Relaxed point defects in TbCaAl4 (F-43m)

Each is one defect in a periodic cell, named by the atoms that it adds and removes. Nearby atoms may have rearranged, and its site needn't be the most stable one. Unless it was free, the lattice is the bulk crystal's, which may come from another functional.

One interstitial H atom (Al8Ca2HTb2), relaxed in r2SCAN with the lattice free:
13
Lattice="-3.9771 0.0216 3.9709 3.9423 -0.0308 3.936 -0.052 7.9661 -0.0089" pbc="T T T"
Tb -0.014 0.012 0.1
Al -1.03 2.992 1.135
Al 0.971 4.949 1.126
Ca 1.954 1.999 2.107
Ca -2.008 6.006 2.132
H -0.356 7.668 2.203
Al -1.111 1.069 3.142
Al -3.031 3.027 3.097
Al 2.949 4.941 3.077
Al 1 6.882 3.137
Tb -0.044 3.974 4.073
Al 0.924 1 5.048
Al -1.066 6.974 5.088
